Relaxed point defects in K2TaVN4 (Pbca)

Each is one defect in a periodic cell, named by the atoms that it adds and removes. Nearby atoms may have rearranged, and its site needn't be the most stable one. Unless it was free, the lattice is the bulk crystal's, which may come from another functional.

N in place of one K atom (K31N65Ta16V16, charge -4), loosely relaxed in r2SCAN:
128
Lattice="11.5772 0 0 0 11.6415 0 0 0 16.114" pbc="T T T"
N 0.549 7.933 0.443
N 1.517 10.615 0.393
N 7.845 2.708 0.602
N 6.627 8.498 0.613
N 2.294 3.107 0.652
Ta 10.394 8.434 0.95
Ta 4.16 2.958 1.002
Ta 4.735 8.594 1.016
Ta 9.712 2.747 1.084
K 7.134 5.728 1.2
K 7.216 11.586 1.196
K 1.527 5.66 1.498
N 4.506 1.206 1.738
N 9.656 6.811 1.694
N 10.057 1.017 1.84
N 4.162 6.933 1.818
K 1.274 1.055 1.992
N 4.499 9.995 2.338
N 4.7 4.174 2.398
N 10.264 9.767 2.396
N 9.921 4.06 2.479
K 1.685 9.225 2.789
V 4.366 11.618 3.038
V 10.053 5.746 3.066
V 4.442 5.777 3.143
V 10.11 11.38 3.114
K 6.887 2.636 3.217
K 7.692 8.554 3.209
N 0.089 6.074 3.853
N 2.848 0.137 4.019
N 5.912 6.214 4.086
N 8.596 11.515 4.075
N 5.715 0.246 4.189
N 3.001 5.755 4.247
N 11.501 0.004 4.257
N 8.826 6.108 4.333
K 3.556 2.851 4.715
K 10.009 2.705 4.819
K 4.521 8.691 4.833
K 10.764 8.557 4.903
V 1.386 5.674 5.034
V 7.289 5.719 5.146
V 7.157 11.422 5.134
V 1.482 11.498 5.146
N 7.271 3.962 5.554
N 1.161 4.021 5.714
N 6.98 9.724 5.709
N 1.643 9.818 5.751
N 1.285 6.832 6.435
N 7.316 0.93 6.52
N 1.592 1.016 6.523
N 7.201 6.692 6.655
K 4.332 0.026 6.821
K 4.397 5.8 6.771
K 10.071 11.617 6.802
K 10.157 5.826 6.863
Ta 6.811 2.749 6.983
Ta 7.603 8.529 7.094
Ta 1.017 2.743 7.151
Ta 1.862 8.518 7.151
N 4.897 2.828 7.308
N 9.521 8.682 7.369
N 10.716 2.586 7.559
N 3.747 8.396 7.564
N 7.752 3.185 8.6
N 2.056 3.171 8.733
N 0.826 8.937 8.738
N 6.695 8.906 8.741
Ta 3.986 3.187 8.997
Ta 10.482 9.005 9.033
Ta 9.632 3.125 9.07
Ta 4.798 8.904 9.117
K 7.328 0.05 9.233
K 1.6 0.001 9.258
K 1.347 5.854 9.296
K 7.133 5.871 9.318
N 4.481 4.944 9.602
N 10.158 4.901 9.563
N 4.346 10.718 9.561
N 10.003 10.766 9.65
N 4.451 1.918 10.366
N 10.05 7.737 10.406
N 9.775 1.954 10.589
N 4.546 7.743 10.635
V 4.528 0.213 10.97
V 9.983 6.027 10.991
V 10.129 0.243 11.085
V 4.331 5.995 11.093
K 6.821 3.063 11.228
K 0.88 3.055 11.297
K 1.999 8.815 11.34
K 7.683 8.918 11.297
N 0.222 0.216 11.659
N 2.725 5.774 11.77
N 8.413 5.752 11.834
N 6.105 11.57 11.819
N 11.295 5.709 12.111
N 3.188 11.571 12.072
N 5.559 5.491 12.335
N 8.974 11.373 12.381
V 1.556 0.091 12.893
K 3.846 3.062 12.921
K 10.655 8.896 12.93
V 1.335 5.952 12.982
V 7.357 0.134 13.11
K 9.717 3.241 13.06
V 7.141 5.944 13.094
K 4.724 9.228 13.062
N 7.327 1.838 13.677
N 1.393 7.446 13.74
N 7.103 7.634 13.686
N 1.302 10.286 13.776
N 1.563 1.566 13.97
N 1.498 4.627 14.235
N 7.579 4.842 14.461
N 6.971 10.657 14.472
K 4.012 6.002 14.823
K 10.329 5.902 14.948
Ta 6.944 3.124 15.062
Ta 7.546 8.908 15.079
Ta 1.167 3.024 15.178
K 10.686 11.602 15.203
K 3.866 0.089 15.293
N 5.057 3.25 15.422
N 9.435 8.934 15.432
Ta 1.724 9.157 15.44
N 3.702 8.825 15.552
N 10.86 3.015 15.659

N in place of one K atom (K31N65Ta16V16, charge +1, atomic moments summing to 0.8 μB), loosely relaxed in r2SCAN:
128
Lattice="11.5772 0 0 0 11.6415 0 0 0 16.114" pbc="T T T"
N 2.152 2.798 0.628
N 7.831 2.794 0.606
N 0.735 8.417 0.559
N 6.592 8.452 0.569
Ta 9.711 2.742 0.974
Ta 4.034 2.801 0.971
Ta 10.446 8.518 0.959
Ta 4.722 8.579 0.979
K 7.256 11.61 1.098
K 7.232 5.743 1.205
K 1.492 5.761 1.188
N 10.04 0.913 1.544
N 4.632 1.056 1.613
N 9.917 6.785 1.618
N 4.117 6.896 1.676
N 10.108 3.968 2.413
N 4.408 4.075 2.371
N 10.088 9.796 2.405
N 4.49 9.908 2.398
V 10.102 11.473 2.917
V 4.4 11.572 2.938
V 4.388 5.74 3.031
V 10.163 5.664 3.005
K 1.903 8.648 3.036
N 1.428 11.585 3.045
K 1.003 2.833 3.066
K 6.791 2.733 3.152
K 7.681 8.49 3.154
N 2.596 0.273 3.719
N 0.279 0.201 3.794
N 0.172 5.974 3.82
N 5.956 6.08 3.854
N 8.727 0.162 4.022
N 5.641 0.243 4.183
N 3.06 5.928 4.24
N 8.855 5.934 4.219
K 3.88 2.843 4.86
K 9.639 2.839 4.91
K 10.613 8.463 4.869
K 4.782 8.557 4.885
V 1.469 5.667 5.035
V 7.265 5.696 5.032
V 7.227 11.523 5.055
V 1.496 11.471 5.227
N 1.383 3.961 5.631
N 7.125 3.995 5.613
N 1.518 9.774 5.642
N 7.2 9.835 5.622
N 1.268 6.779 6.449
N 7.125 6.812 6.44
N 7.35 0.96 6.462
N 1.573 0.926 6.576
K 4.403 5.768 6.836
K 10.135 5.801 6.869
K 4.433 11.575 6.946
K 10.063 11.602 6.894
Ta 6.819 2.743 7.048
Ta 7.605 8.575 7.048
Ta 1.054 2.75 7.096
Ta 1.824 8.502 7.103
N 4.93 2.694 7.428
N 10.745 2.691 7.45
N 9.504 8.582 7.409
N 3.708 8.458 7.474
N 7.827 3.165 8.634
N 2.039 3.171 8.689
N 0.825 8.922 8.693
N 6.619 8.938 8.665
Ta 10.492 8.918 9.048
Ta 3.948 3.104 9.052
Ta 9.717 3.103 9.052
Ta 4.73 8.879 9.077
K 1.527 0.019 9.337
K 7.291 0.057 9.317
K 1.38 5.867 9.331
K 7.182 5.892 9.285
N 4.501 4.841 9.655
N 10.263 4.837 9.662
N 4.231 10.635 9.675
N 9.977 10.657 9.686
N 4.295 1.827 10.45
N 9.986 1.841 10.481
N 4.416 7.645 10.522
N 10.12 7.653 10.45
V 4.407 0.139 11.066
V 10.148 0.152 11.086
V 4.308 5.938 11.08
V 10.065 5.964 11.062
K 6.744 3.072 11.219
K 7.718 8.944 11.223
K 0.908 3.056 11.254
K 1.955 8.889 11.253
N 0.185 11.572 11.834
N 2.719 5.633 11.869
N 8.49 5.656 11.871
N 5.992 11.52 11.881
N 11.394 5.682 12.235
N 3.09 11.458 12.233
N 5.6 5.578 12.272
N 8.878 11.448 12.314
K 3.828 3.087 12.928
K 10.651 8.937 12.925
V 1.503 0.112 13.045
K 9.64 3.109 12.964
K 4.797 9.009 12.955
V 7.283 0.133 13.11
V 1.406 5.924 13.066
V 7.178 5.95 13.063
N 7.206 7.651 13.636
N 7.225 1.823 13.708
N 1.529 7.582 13.721
N 1.478 1.756 13.754
N 1.247 10.543 14.335
N 1.569 4.762 14.427
N 7.436 4.855 14.467
N 7.017 10.635 14.484
K 4.266 5.926 14.833
K 10.31 0.014 14.934
K 10.13 5.857 14.856
K 4.21 0.08 14.972
Ta 1.098 3.039 15.139
Ta 6.862 3.13 15.079
Ta 1.796 8.883 15.115
Ta 7.573 8.884 15.066
N 4.965 3.206 15.45
N 10.772 3.074 15.514
N 9.469 8.911 15.458
N 3.691 8.958 15.513

N in place of one K atom (K31N65Ta16V16, charge -1, atomic moments summing to 0.7 μB), loosely relaxed in r2SCAN:
128
Lattice="11.5772 0 0 0 11.6415 0 0 0 16.114" pbc="T T T"
N 0.627 9.722 0.516
N 7.911 2.714 0.584
N 6.594 8.414 0.554
N 2.193 3.081 0.718
N 0.818 8.361 0.85
Ta 9.796 2.833 1.01
Ta 4.082 2.879 1.038
Ta 4.715 8.536 0.973
Ta 10.362 8.813 1.053
K 7.251 11.607 1.24
K 7.238 5.704 1.291
K 1.403 5.651 1.471
K 1.383 0.517 1.636
N 4.404 1.09 1.699
N 4.111 6.871 1.697
N 9.894 7.041 1.698
N 10.261 1.135 1.768
N 9.999 4.244 2.297
N 4.47 9.864 2.34
N 4.637 4.11 2.414
N 9.711 9.989 2.414
V 10.105 5.878 3.028
V 4.347 11.516 3.033
V 4.407 5.749 3.087
V 10.015 11.621 3.112
K 6.876 2.694 3.222
K 7.562 8.514 3.163
K 2.059 8.576 3.281
N 0.079 6.144 3.93
N 2.822 0.029 3.973
N 5.872 6.21 4.015
N 8.597 0.482 4.079
N 5.704 0.136 4.169
N 2.976 5.789 4.186
N 8.773 6.146 4.21
N 11.465 11.599 4.183
K 3.451 2.806 4.661
K 10.099 2.935 4.734
K 10.622 8.699 4.856
K 4.877 8.761 4.964
V 1.396 5.686 5.065
V 7.267 5.784 5.092
V 1.429 11.469 5.094
V 7.226 11.587 5.111
N 7.274 4.055 5.575
N 7.415 9.869 5.613
N 1.158 4.042 5.732
N 1.512 9.818 5.772
N 1.545 1.025 6.441
N 1.374 6.82 6.472
N 7.172 1.001 6.558
N 7.172 6.845 6.551
K 4.364 5.834 6.747
K 4.299 0.135 6.834
K 10.155 5.833 6.84
K 10.065 11.637 6.801
Ta 6.794 2.845 6.999
Ta 0.998 2.731 7.135
Ta 7.712 8.626 7.06
Ta 1.871 8.539 7.155
N 4.88 2.958 7.309
N 9.606 8.617 7.448
N 10.694 2.597 7.544
N 3.779 8.502 7.489
N 7.768 3.25 8.619
N 6.698 9.092 8.632
N 2.037 3.097 8.739
N 0.889 8.892 8.798
Ta 3.957 3.191 9.001
Ta 4.818 8.974 9.048
Ta 9.639 3.123 9.069
Ta 10.555 8.956 9.101
K 1.515 0.02 9.308
K 7.343 0.143 9.259
K 1.372 5.832 9.291
K 7.114 5.933 9.271
N 10.249 4.862 9.632
N 4.233 10.712 9.617
N 4.385 4.939 9.694
N 10.08 10.714 9.748
N 4.482 1.887 10.326
N 4.636 7.735 10.522
N 10.1 7.667 10.461
N 9.776 1.895 10.552
V 4.483 0.217 10.981
V 10.022 5.969 11.035
V 10.128 0.228 11.139
V 4.322 6.061 11.102
K 6.801 3.105 11.227
K 7.712 8.95 11.206
K 0.863 3.006 11.278
K 2.054 8.809 11.316
N 8.436 5.663 11.837
N 2.681 6.032 11.844
N 6.044 11.536 11.842
N 0.188 0.245 11.874
N 3.131 0.035 12.138
N 11.346 5.67 12.216
N 5.557 5.585 12.335
N 8.919 11.37 12.386
K 3.911 2.983 12.896
K 10.61 8.854 12.931
V 1.56 0.036 13.024
K 9.656 3.253 13.02
V 1.36 5.826 13.048
K 4.844 9.115 12.953
V 7.306 0.126 13.111
V 7.165 5.954 13.081
N 7.25 7.663 13.642
N 7.269 1.824 13.689
N 1.373 10.106 13.811
N 1.711 4.334 13.954
N 1.327 7.193 14.214
N 1.568 1.31 14.294
N 7.477 4.852 14.473
N 6.94 10.649 14.49
K 10.405 0.048 14.928
K 4.163 5.832 14.871
K 4.286 0.095 15.01
K 10.137 5.966 15.038
Ta 6.92 3.105 15.093
Ta 7.556 8.913 15.072
Ta 1.179 2.964 15.188
Ta 1.827 8.795 15.159
N 5.03 3.131 15.476
N 10.854 3.113 15.52
N 3.707 8.89 15.46
N 9.451 8.998 15.484

N in place of one K atom (K31N65Ta16V16, charge -3, atomic moments summing to 0.7 μB), loosely relaxed in r2SCAN:
128
Lattice="11.5772 0 0 0 11.6415 0 0 0 16.114" pbc="T T T"
N 0.602 9.991 0.43
N 0.681 7.703 0.523
N 7.884 2.763 0.599
N 6.559 8.513 0.585
N 2.225 2.91 0.68
Ta 10.59 8.833 0.915
Ta 4.11 2.81 1.026
Ta 9.779 2.872 1.001
Ta 4.671 8.544 1.016
K 7.279 11.616 1.22
K 7.284 5.765 1.286
K 1.48 5.387 1.643
K 1.313 0.55 1.705
N 4.506 1.029 1.663
N 4.185 6.824 1.718
N 10.192 1.235 1.888
N 9.885 7.181 1.872
N 10.053 4.344 2.195
N 4.591 4.051 2.423
N 4.366 9.833 2.417
N 9.953 10.018 2.386
K 1.835 8.592 2.991
V 4.321 11.508 3.039
V 4.435 5.703 3.103
V 10.131 5.936 3.053
K 7.709 8.566 3.139
V 10.035 11.599 3.144
K 6.875 2.615 3.233
N 2.796 0.137 3.961
N 5.91 6.122 4.027
N 0.114 6.153 3.993
N 8.539 0.283 4.098
N 5.659 0.104 4.201
N 3.009 5.784 4.217
N 11.45 0.039 4.28
N 8.796 6.109 4.27
K 3.507 2.808 4.717
K 10.156 2.942 4.656
K 4.785 8.656 4.907
K 10.65 8.713 4.855
V 1.434 5.691 5.103
V 7.297 5.713 5.119
V 1.44 11.492 5.109
V 7.167 11.49 5.14
N 7.314 3.964 5.572
N 1.185 4.02 5.731
N 1.569 9.795 5.69
N 7.282 9.765 5.657
N 1.584 1.003 6.504
N 1.409 6.803 6.532
N 7.167 0.934 6.58
N 7.171 6.739 6.602
K 10.025 0.021 6.81
K 4.303 0.089 6.823
K 4.381 5.832 6.772
K 10.181 5.818 6.825
Ta 6.798 2.782 7.007
Ta 1.012 2.726 7.145
Ta 7.677 8.535 7.089
Ta 1.886 8.56 7.13
N 4.882 2.915 7.323
N 9.586 8.579 7.434
N 10.701 2.614 7.54
N 3.786 8.522 7.502
N 7.755 3.185 8.636
N 2.038 3.144 8.746
N 0.876 8.975 8.742
N 6.712 8.957 8.702
Ta 3.962 3.208 9.013
Ta 9.635 3.13 9.069
Ta 4.817 8.964 9.076
Ta 10.544 8.982 9.07
K 1.588 0.019 9.287
K 7.32 0.079 9.252
K 1.342 5.845 9.291
K 7.134 5.886 9.3
N 4.373 10.772 9.549
N 10.15 4.91 9.591
N 4.434 4.972 9.634
N 10.008 10.737 9.68
N 4.441 1.935 10.383
N 10.186 7.713 10.478
N 9.815 1.934 10.572
N 4.526 7.778 10.579
V 4.516 0.229 10.974
V 10.021 6.005 11.029
V 10.125 0.23 11.094
V 4.31 6.054 11.085
K 6.806 3.089 11.247
K 0.877 2.994 11.296
K 1.964 8.785 11.343
K 7.724 8.927 11.256
N 0.201 0.162 11.746
N 2.689 5.87 11.796
N 8.431 5.774 11.851
N 6.071 11.583 11.859
N 3.153 11.548 12.056
N 11.328 5.576 12.165
N 5.556 5.584 12.316
N 8.942 11.38 12.373
V 1.567 0.063 12.936
K 3.856 3.119 12.903
K 10.602 8.968 12.93
K 9.665 3.323 13.035
V 1.331 5.907 13.011
K 4.744 9.146 13.032
V 7.34 0.149 13.124
V 7.141 5.99 13.095
N 7.327 1.85 13.7
N 7.135 7.687 13.676
N 1.28 7.446 13.825
N 1.353 10.275 13.877
N 1.61 1.539 13.989
N 1.654 4.609 14.215
N 7.48 4.878 14.476
N 6.963 10.684 14.502
K 10.477 0.067 14.936
K 4.122 5.901 14.921
K 4.153 0.056 15.019
Ta 6.92 3.131 15.089
Ta 7.546 8.933 15.096
Ta 1.193 3.007 15.153
K 10.369 5.989 15.188
Ta 1.649 8.828 15.264
N 10.868 3.023 15.511
N 5.025 3.142 15.457
N 9.439 8.966 15.467
N 3.579 8.865 15.577

N in place of one Ta atom (K32N65Ta15V16, charge +2, atomic moments summing to 1.4 μB), loosely relaxed in r2SCAN:
128
Lattice="11.5772 0 0 0 11.6415 0 0 0 16.114" pbc="T T T"
N 7.848 2.641 0.568
N 2.069 2.684 0.621
N 0.817 8.521 0.646
N 6.525 8.587 0.626
Ta 3.966 2.729 0.987
Ta 9.729 2.693 0.967
Ta 10.507 8.547 1.007
Ta 4.641 8.605 1.063
K 1.469 5.791 1.232
K 7.175 11.575 1.192
K 7.223 5.758 1.261
K 1.431 11.599 1.288
N 10.255 0.932 1.56
N 4.497 1.01 1.684
N 10.086 6.786 1.688
N 4.109 6.887 1.774
N 9.97 3.946 2.43
N 4.377 4.032 2.359
N 10.23 9.798 2.458
N 4.209 9.893 2.464
V 10.127 5.61 3.046
V 10.104 11.502 2.984
V 4.346 5.661 3.073
K 7.763 8.533 3.142
V 4.269 11.566 3.091
K 6.791 2.682 3.159
K 0.999 2.869 3.183
K 1.848 8.581 3.318
N 8.529 0.123 3.799
N 5.89 5.968 3.943
N 2.736 0.345 4.021
N 0.126 5.674 3.973
N 5.641 0.123 4.231
N 11.439 0.261 4.174
N 8.809 6.028 4.188
N 2.983 5.704 4.291
K 9.802 2.66 4.947
K 10.587 8.503 4.923
K 4.894 8.557 4.869
K 3.896 2.872 5.006
V 7.24 11.46 5.018
V 1.342 0.207 5.139
V 7.27 5.669 5.06
V 1.434 5.587 5.176
N 7.277 3.958 5.609
N 7.326 9.773 5.627
N 1.392 10.255 6.011
N 1.309 3.962 6.103
N 1.263 7.025 6.227
N 1.429 1.636 6.336
N 7.497 0.947 6.393
N 7.104 6.758 6.489
K 10.105 5.752 6.846
K 4.325 11.581 6.832
K 4.415 5.852 6.866
K 10.113 11.517 6.859
Ta 7.031 2.694 7.037
N 1.108 2.874 7.013
Ta 7.621 8.525 7.079
Ta 1.796 8.694 7.093
N 11.312 2.799 7.402
N 3.697 8.571 7.394
N 9.512 8.474 7.474
N 5.159 2.638 7.572
N 1.998 3.078 8.115
N 8.222 3.067 8.511
N 0.843 8.818 8.75
N 6.596 8.956 8.664
Ta 3.821 3.035 8.874
Ta 10.11 3.071 8.981
Ta 4.696 8.882 9.032
K 1.39 0.152 9.125
Ta 10.51 8.846 9.091
K 1.432 5.881 9.162
K 7.321 0.004 9.258
K 7.195 5.791 9.31
N 4.26 4.753 9.616
N 4.124 10.587 9.709
N 10.024 10.615 9.658
N 10.441 4.772 9.753
N 3.901 1.785 10.336
N 10.432 1.784 10.349
N 4.368 7.567 10.407
N 10.107 7.606 10.511
V 4.259 0.146 11.038
V 10.245 0.116 11.036
K 6.708 3.002 11.046
V 4.248 5.893 11.036
V 10.102 5.928 11.133
K 1.143 3.181 11.219
K 1.951 8.922 11.242
K 7.699 8.913 11.248
N 5.903 0.047 11.789
N 8.515 5.588 11.91
N 2.707 5.678 11.93
N 0.15 11.359 11.959
N 8.817 11.632 12.115
N 5.619 5.544 12.163
N 3.059 11.418 12.312
N 11.383 5.698 12.356
K 9.683 3.025 12.866
K 3.892 3.071 12.913
K 4.777 8.917 12.914
V 7.246 0.187 12.988
K 10.614 8.862 12.978
V 1.475 0.117 13.122
V 7.154 5.897 13.064
V 1.407 5.973 13.144
N 7.206 1.839 13.647
N 1.395 1.828 13.662
N 7.189 7.581 13.704
N 1.491 7.665 13.729
N 7.09 10.599 14.32
N 1.614 4.832 14.523
N 7.331 4.829 14.5
N 1.29 10.688 14.554
K 10.12 0.027 14.822
K 4.39 0.039 14.889
K 10.031 5.828 14.906
K 4.318 5.884 14.905
Ta 1.074 3.076 15.112
Ta 6.839 3.068 15.086
Ta 1.812 8.928 15.149
Ta 7.541 8.884 15.095
N 4.944 3.066 15.471
N 10.753 3.126 15.498
N 9.429 8.896 15.537
N 3.701 8.951 15.532

N in place of one Ta atom (K32N65Ta15V16, charge -2), loosely relaxed in r2SCAN:
128
Lattice="11.5772 0 0 0 11.6415 0 0 0 16.114" pbc="T T T"
N 2.067 2.545 0.492
N 0.851 8.539 0.539
N 7.815 2.831 0.734
N 6.671 8.55 0.661
Ta 10.529 8.614 0.928
Ta 3.94 2.712 0.961
Ta 4.769 8.6 1.023
Ta 9.727 2.847 1.074
K 1.523 5.808 1.209
K 7.249 0.029 1.282
K 7.255 5.822 1.291
K 1.409 11.554 1.259
N 9.892 6.899 1.485
N 4.549 0.998 1.597
N 4.267 6.862 1.639
N 10.262 1.121 1.756
N 4.101 3.974 2.404
N 10.186 4.155 2.396
N 10.263 9.908 2.352
N 4.428 9.866 2.46
V 4.356 5.66 3.033
V 10.169 5.88 2.954
V 4.363 11.568 3.038
K 1.07 2.721 3.052
K 1.965 8.551 3.097
V 10.151 11.547 3.082
K 7.782 8.7 3.178
K 6.634 2.818 3.314
N 0.139 6.347 3.665
N 8.598 0.054 3.935
N 2.765 0.268 3.852
N 5.952 5.768 3.868
N 5.68 0.27 4.201
N 3.111 6.061 4.202
N 8.844 6.221 4.15
N 11.496 0.194 4.283
K 10.141 2.905 4.859
V 1.399 5.818 4.923
K 4.785 8.463 4.872
K 10.605 8.684 4.919
V 7.347 5.716 5.023
K 3.617 2.833 5.085
V 1.501 11.509 5.051
V 7.222 11.519 5.103
N 1.176 4.227 5.348
N 1.569 9.819 5.546
N 7.561 4.069 5.642
N 7.102 9.825 5.676
N 7.017 6.819 6.437
N 7.432 0.944 6.504
N 1.216 6.86 6.46
N 1.86 0.906 6.581
K 10.009 5.812 6.819
K 4.401 5.761 6.851
K 4.566 11.532 6.898
K 10.245 0.225 6.987
Ta 1.797 8.571 7.031
Ta 7.387 2.807 7.116
Ta 7.522 8.56 7.078
N 5.337 2.861 7.305
N 1.553 1.87 7.381
N 9.56 2.819 7.408
N 3.691 8.52 7.448
N 9.417 8.536 7.421
K 1.044 4.635 8.062
N 2.461 2.3 8.233
N 0.722 9.133 8.544
N 6.57 8.915 8.734
Ta 4.26 2.813 8.844
Ta 10.44 8.965 9.011
N 7.526 3.243 9.097
Ta 4.675 8.778 9.089
Ta 9.424 3.178 9.228
K 7.247 0.089 9.344
K 7.025 5.927 9.413
K 1.599 11.544 9.471
N 4.224 4.547 9.73
N 10.3 4.898 9.691
N 9.868 10.67 9.7
N 4.105 10.384 9.962
N 4.749 1.528 10.181
N 4.323 7.373 10.348
N 10.128 1.792 10.464
N 10.233 7.714 10.474
K 1.702 8.219 10.923
V 4.468 0.046 11.134
V 10.168 0.14 11.087
K 1 3.283 11.056
V 4.215 5.742 11.06
V 10.126 6.019 11.069
K 7.778 8.975 11.267
K 6.614 3.058 11.5
N 8.526 5.762 11.908
N 0.196 11.417 11.858
N 2.712 5.541 12.031
N 5.96 11.355 12.076
N 5.622 5.584 12.205
N 3.072 0.218 12.264
N 11.414 5.733 12.316
N 8.877 11.5 12.347
K 4.689 8.761 12.83
K 3.77 2.976 12.929
K 9.664 3.101 12.948
K 10.722 8.986 12.939
V 1.455 0.233 13.045
V 7.168 5.975 13.065
V 7.321 0.12 13.201
V 1.403 5.956 13.177
N 1.176 1.94 13.568
N 1.601 7.686 13.665
N 7.156 7.666 13.702
N 7.24 1.801 13.834
N 7.393 4.84 14.459
N 1.388 10.74 14.467
N 1.522 4.891 14.623
N 7.15 10.691 14.627
K 4.426 0.039 14.862
K 4.307 5.895 14.882
K 10.048 5.891 14.885
K 10.192 0.105 14.957
Ta 0.988 3.098 15.098
Ta 7.618 8.906 15.128
Ta 1.888 8.969 15.078
Ta 6.867 3.134 15.18
N 9.532 8.986 15.428
N 10.685 3.145 15.537
N 4.959 3.183 15.488
N 3.774 8.99 15.512

N in place of one Ta atom (K32N65Ta15V16, charge -4, atomic moments summing to 1.6 μB), loosely relaxed in r2SCAN:
128
Lattice="11.5772 0 0 0 11.6415 0 0 0 16.114" pbc="T T T"
N 2.083 2.519 0.477
N 0.837 8.56 0.594
N 7.844 2.856 0.72
N 6.647 8.532 0.671
Ta 3.957 2.694 0.957
Ta 9.764 2.82 1.038
Ta 4.739 8.563 1.025
Ta 10.502 8.563 0.966
K 1.508 5.748 1.18
K 1.423 11.52 1.248
K 7.263 0.023 1.308
K 7.239 5.797 1.269
N 9.87 6.815 1.458
N 4.598 0.985 1.561
N 10.25 1.057 1.647
N 4.233 6.823 1.651
N 4.115 3.944 2.409
N 10.286 4.093 2.38
N 4.374 9.833 2.43
N 10.061 9.827 2.352
V 10.206 5.824 2.937
V 4.357 5.63 3.048
V 10.08 11.513 3.013
V 4.368 11.557 3.01
K 1.07 2.648 3.052
K 1.998 8.464 3.092
K 7.719 8.557 3.192
K 6.617 2.764 3.305
N 0.154 6.387 3.643
N 2.825 0.321 3.83
N 5.961 5.776 3.85
N 8.594 0.183 3.971
N 11.479 0.023 4.098
N 8.872 6.1 4.134
N 5.683 0.184 4.193
N 3.115 5.992 4.236
K 10.042 2.83 4.836
V 1.378 5.801 4.924
K 4.778 8.511 4.896
K 10.63 8.677 4.905
V 1.489 11.403 4.92
V 7.348 5.665 5.016
V 7.22 11.491 5.104
K 3.523 2.905 5.171
N 1.071 4.207 5.289
N 1.666 9.722 5.538
N 7.484 4.023 5.631
N 7.218 9.773 5.633
N 1.286 0.968 6.32
N 7.067 6.784 6.428
N 7.325 0.878 6.547
N 1.224 6.806 6.489
K 10.026 5.747 6.805
K 4.424 0.115 6.87
K 10.04 0.098 6.934
K 4.399 5.756 6.899
Ta 7.214 2.755 7.121
Ta 1.824 8.531 7.06
Ta 7.582 8.524 7.061
N 0.855 1.678 7.151
N 5.267 2.828 7.308
N 9.533 2.765 7.395
N 9.476 8.488 7.421
N 3.722 8.491 7.478
K 0.965 4.402 7.986
N 0.769 9.204 8.549
N 6.616 8.878 8.708
N 2.668 2.702 8.932
Ta 10.497 8.943 9.007
Ta 4.438 3.008 9.105
N 7.443 3.163 9.101
Ta 4.714 8.922 9.075
Ta 9.364 3.117 9.192
K 7.217 0.093 9.37
K 1.653 0.181 9.399
K 7.156 5.963 9.359
N 10.184 4.859 9.676
N 9.816 10.607 9.701
N 4.298 10.698 9.689
N 4.601 4.871 9.791
N 10.096 1.733 10.436
N 4.301 7.685 10.492
N 10.305 7.681 10.459
N 4.893 1.728 10.585
K 0.972 3.257 11.023
V 4.562 0.122 11.141
V 10.171 0.089 11.069
V 4.28 5.99 11.094
V 10.13 5.991 11.052
K 1.771 8.655 11.076
K 7.793 8.96 11.235
K 6.749 3.349 11.609
N 0.224 11.355 11.802
N 8.533 5.814 11.916
N 2.729 5.594 11.965
N 6.021 11.245 12.113
N 3.089 0.087 12.238
N 11.41 5.62 12.284
N 5.632 5.85 12.329
N 8.918 11.472 12.374
K 3.735 3.011 12.872
K 9.707 3.062 12.923
K 10.646 8.94 12.944
V 1.479 0.165 13.004
K 4.817 8.827 12.952
V 1.406 5.924 13.108
V 7.212 6.072 13.113
V 7.347 0.116 13.207
N 1.203 1.871 13.553
N 1.498 7.637 13.696
N 7.295 7.76 13.729
N 7.249 1.827 13.798
N 1.378 10.679 14.441
N 1.593 4.82 14.536
N 7.381 4.862 14.468
N 7.191 10.748 14.695
K 10.074 5.891 14.848
K 4.423 0.015 14.859
K 10.231 0.078 14.948
K 4.291 5.87 14.884
Ta 1.026 3.057 15.059
Ta 1.846 8.924 15.092
Ta 6.878 3.139 15.169
Ta 7.654 8.961 15.186
N 10.717 3.143 15.495
N 4.969 3.175 15.481
N 3.739 8.931 15.507
N 9.572 8.99 15.454
